Relaxed surfaces of YCoGa (Pnma)

Miller indices refer to the conventional cell with roughly a = 6.8 Å, b = 4.3 Å, c = 7.1 Å. A slab's termination, or an adsorbate's site, needn't be the most stable one. Unless it was free, the lattice is the bulk crystal's, which may come from another functional.

A (101) slab (12 Co, 12 Ga and 12 Y atoms, net moment 1.3 μB), relaxed in r2SCAN:
36
Lattice="4.4183 0 0 0 9.948 0 0 0 28.4646" pbc="T T F"
Y 3.314 1.232 7.745
Y 1.105 6.349 7.805
Ga 3.314 4.255 7.902
Co 1.105 9.336 8.323
Ga 3.314 8.28 8.665
Co 1.105 3.584 8.779
Co 3.314 5.997 9.63
Ga 1.105 1.336 9.756
Co 3.314 0.28 10.389
Y 3.314 3.195 10.737
Ga 1.105 5.275 10.672
Y 1.105 8.373 10.838
Y 3.314 6.297 12.614
Ga 3.314 9.432 12.738
Y 1.105 1.545 12.853
Co 1.105 4.499 13.081
Ga 3.314 3.482 13.801
Co 1.105 8.799 13.803
Co 3.314 1.149 14.661
Ga 1.105 6.465 14.664
Co 3.314 5.449 15.383
Y 3.314 8.403 15.611
Ga 1.105 0.516 15.727
Y 1.105 3.651 15.851
Y 3.314 1.575 17.626
Y 1.105 6.753 17.727
Ga 3.314 4.673 17.793
Co 1.105 9.668 18.076
Ga 3.314 8.612 18.708
Co 1.105 3.951 18.834
Co 3.314 6.364 19.686
Ga 1.105 1.668 19.8
Co 3.314 0.612 20.142
Ga 1.105 5.693 20.563
Y 3.314 3.599 20.659
Y 1.105 8.716 20.72

A (201) slab (16 Co, 16 Ga and 16 Y atoms, net moment 1.4 μB), relaxed in r2SCAN:
48
Lattice="4.4183 0 0 0 15.4834 0 0 0 28.0128" pbc="T T F"
Ga 3.314 15.402 7.765
Y 1.105 1.977 8.391
Co 1.105 14.615 8.513
Ga 1.105 12.153 8.568
Y 1.105 9.248 8.751
Co 3.314 11.031 9.037
Ga 3.314 3.474 9.819
Co 1.105 4.611 9.762
Y 3.314 6.482 9.767
Co 3.314 1.025 9.973
Y 3.314 13.58 10.155
Ga 1.105 0.064 10.789
Ga 3.314 9.383 10.822
Co 1.105 8.464 11.54
Y 1.105 11.322 11.595
Ga 1.105 6.025 11.755
Y 1.105 2.956 11.914
Co 3.314 4.826 12.035
Co 1.105 14.042 12.778
Y 3.314 0.431 12.909
Ga 3.314 12.861 13.122
Y 3.314 7.501 13.228
Co 3.314 10.365 13.179
Ga 3.314 3.363 14.042
Ga 1.105 9.42 13.971
Co 1.105 2.418 14.834
Y 1.105 5.282 14.785
Ga 1.105 15.406 14.891
Y 1.105 12.352 15.104
Co 3.314 14.225 15.235
Co 1.105 7.957 15.978
Y 3.314 9.827 16.099
Ga 3.314 6.758 16.258
Y 3.314 1.461 16.418
Co 3.314 4.319 16.472
Ga 1.105 3.4 17.19
Ga 3.314 12.719 17.224
Y 1.105 14.686 17.858
Co 1.105 11.758 18.04
Y 1.105 6.301 18.246
Ga 1.105 9.309 18.194
Co 3.314 8.172 18.251
Co 1.105 1.752 18.975
Y 3.314 3.535 19.261
Ga 3.314 0.63 19.445
Co 3.314 13.651 19.5
Y 3.314 10.806 19.622
Ga 1.105 12.865 20.248
